Relaxed crystal structures

VN (P-6m2), relaxed in r2SCAN:
{"group": "P-6m2", "cell": {"a": 2.727, "c": 2.634}, "sites": [["V", "1a", 0, 0, 0], ["N", "1d", "1/3", "2/3", 0.5]]}
